Relaxed structures from a DFT study of the gas-phase reaction RuO4 + B(OH)(OSiH3)2 → RuO3(OB(OSiH3)2)(OH); second reactant: a molecular model of boron's hydroxyl, surface modeled: silica

They can include metastable forms and fragments. Learned potentials proposed many of the starting structures.

A free molecule (1 B, 7 H, 7 O, 1 Ru and 2 Si atoms, singlet), relaxed in ωB97X-D3(BJ):
18
pbc="F F F"
Ru 0.081 0.862 -2.526
O 1.579 -0.293 -2.452
H 1.85 -0.297 -1.52
O -1.481 0.538 -2.103
O 0.395 2.474 -2.56
O 0.125 0.394 -4.118
O 0.519 0.812 -0.58
B 0.021 -0.099 0.311
O 0.021 0.213 1.647
Si 0.499 1.652 2.326
H 0.267 1.523 3.783
H -0.307 2.771 1.78
H 1.94 1.891 2.064
O -0.438 -1.317 -0.107
Si -1.118 -2.512 0.824
H -2.315 -1.995 1.53
H -0.131 -3.021 1.808
H -1.506 -3.596 -0.107
